Relaxed point defects in MnFe2O4 (Fd-3m)

Each is one defect in a periodic cell, named by the atoms that it adds and removes. Nearby atoms may have rearranged, and its site needn't be the most stable one. Unless it was free, the lattice is the bulk crystal's, which may come from another functional.

One O vacancy (Fe24Mn12O47, net moment 58 μB), relaxed in r2SCAN+U:
83
Lattice="8.5326 4.2663 -4.2663 -12.799 -12.799 0 -4.2663 8.5326 -4.2663" pbc="T T T"
Mn -7.487 1.061 -7.487
Mn 1.083 9.61 -7.463
Mn -3.197 5.344 -7.449
O -6.487 -2.209 -6.487
O -4.181 0.148 -6.484
O -2.162 2.052 -6.493
O 0.107 4.391 -6.495
O 4.374 8.642 -6.483
Fe -6.388 -4.255 -6.388
Fe -8.52 -2.122 -6.389
Fe -2.118 0.01 -6.385
Fe -4.188 2.179 -6.374
Fe -6.381 4.287 -6.381
Fe 2.148 4.276 -6.384
O 2.04 6.319 -6.428
Fe 0.009 6.423 -6.38
O -10.556 -2.017 -6.292
O -8.606 -0.066 -6.3
O -4.323 4.15 -6.27
O -2.026 6.515 -6.29
O -0.088 8.46 -6.286
Mn -5.323 -1.045 -5.323
Mn -1.035 3.227 -5.317
Mn 3.216 7.493 -5.301
O -6.304 -4.353 -4.362
O -8.608 -2.011 -4.36
O -0.085 -2.025 -4.351
O -10.553 -0.073 -4.355
O -2.025 -0.07 -4.368
O -4.379 2.221 -4.379
O 4.182 2.241 -4.352
Fe -6.397 -6.381 -4.256
O -4.347 -6.296 -4.347
O -14.832 -4.332 -4.34
Fe -4.254 -4.239 -4.254
Fe -10.647 -2.109 -4.257
Fe -8.514 0.03 -4.257
Fe 0.004 0.012 -4.257
Fe 2.147 2.147 -4.261
O -6.27 4.15 -4.323
O 2.236 4.181 -4.344
Fe -4.256 4.285 -4.256
Fe 4.276 4.279 -4.262
Fe -2.123 6.411 -4.254
O -0.094 6.521 -4.342
O -8.426 -6.482 -4.157
Fe -12.79 -4.236 -4.248
O -2.248 -4.162 -4.194
O -10.761 -4.141 -4.16
O -4.17 -2.209 -4.17
Fe -2.125 -2.136 -4.238
O -6.484 0.148 -4.181
O 2.046 0.11 -4.158
O -8.399 2.068 -4.178
O 0.11 2.05 -4.16
Fe -6.374 2.179 -4.188
O -2.217 4.376 -4.159
O 6.315 4.38 -4.157
O -4.162 6.321 -4.162
O -12.71 -2.199 -4.133
Mn -11.724 -7.449 -3.185
Mn -7.452 -3.182 -3.191
Mn -3.193 1.068 -3.193
O -8.425 -8.422 -2.22
O -6.485 -6.482 -2.219
O -4.194 -4.162 -2.248
O -2.245 -2.13 -2.245
O 0.11 0.114 -2.218
O 2.047 2.05 -2.219
Fe -6.397 -8.512 -2.124
Fe -8.528 -6.386 -2.119
Fe -4.238 -2.136 -2.125
Fe 2.142 0.021 -2.131
Fe 0.01 2.152 -2.131
O -12.894 -8.619 -2.038
O -10.561 -6.278 -2.034
O -8.611 -4.351 -2.03
O -6.3 -2.012 -2.028
O -4.368 -0.07 -2.025
O -2.029 2.236 -2.029
Mn -9.594 -9.577 -1.062
Mn -5.328 -5.31 -1.062
Mn -1.062 -1.046 -1.062
